Relaxed surfaces of GaAlIr2 (P4/mmm)

Miller indices refer to the conventional cell with roughly a = 4.2 Å, c = 3.0 Å. A slab's termination, or an adsorbate's site, needn't be the most stable one. Unless it was free, the lattice is the bulk crystal's, which may come from another functional.

A (111) slab (4 Al, 4 Ga and 8 Ir atoms), relaxed in RPBE:
16
Lattice="5.2924 0 0 1.9016 4.939 0 0 0 20.8539" pbc="T T F"
Ga 5.136 3.526 6.918
Al 1.535 1.054 7.137
Ir 4.189 1.045 7.287
Ir 2.481 3.534 7.287
Ga 3.345 2.297 9.332
Al 6.933 4.76 9.322
Ir 5.981 2.3 9.396
Ir 4.296 4.755 9.396
Ga 1.535 1.054 11.522
Ir 4.191 1.05 11.458
Ir 2.486 3.534 11.458
Al 5.141 3.53 11.532
Ir 5.983 2.305 13.567
Ir 4.301 4.756 13.567
Al 3.345 2.297 13.717
Ga 6.938 4.764 13.936

A (111) slab with CO added as an adsorbate (4 Al, 1 C, 4 Ga, 8 Ir and 1 O atoms), relaxed in RPBE with the first 8 atoms held:
18
Lattice="5.2924 0 0 1.9016 4.939 0 0 0 20.8539" pbc="T T F"
Ga 5.136 3.526 5.668
Al 1.535 1.054 5.887
Ir 4.189 1.045 6.037
Ir 2.481 3.534 6.037
Ga 3.345 2.297 8.082
Ir 5.981 2.3 8.146
Ir 4.296 4.755 8.146
Al 6.933 4.76 8.072
Ir 4.239 1.079 10.245
Ir 2.44 3.494 10.245
Ga 1.544 1.043 10.257
Al 5.131 3.537 10.262
Ir 4.298 4.743 12.297
Al 3.352 2.286 12.412
Ga 6.931 4.744 12.532
Ir 5.994 2.27 12.58
C 5.991 2.283 14.445
O 5.986 2.294 15.608

A (111) slab with CO added as an adsorbate (4 Al, 1 C, 4 Ga, 8 Ir and 1 O atoms), relaxed in RPBE with the first 8 atoms held:
18
Lattice="5.2924 0 0 1.9016 4.939 0 0 0 20.8539" pbc="T T F"
Ga 5.136 3.526 5.668
Al 1.535 1.054 5.887
Ir 4.189 1.045 6.037
Ir 2.481 3.534 6.037
Ga 3.345 2.297 8.082
Ir 5.981 2.3 8.146
Ir 4.296 4.755 8.146
Al 6.933 4.76 8.072
Ir 4.188 1.05 10.242
Ir 2.485 3.532 10.242
Ga 1.533 1.052 10.252
Al 5.14 3.529 10.269
Al 3.233 2.22 12.405
Ir 5.94 2.399 12.423
Ir 4.372 4.683 12.423
Ga 7.079 4.861 12.591
C 5.031 3.454 13.97
O 4.964 3.409 15.153
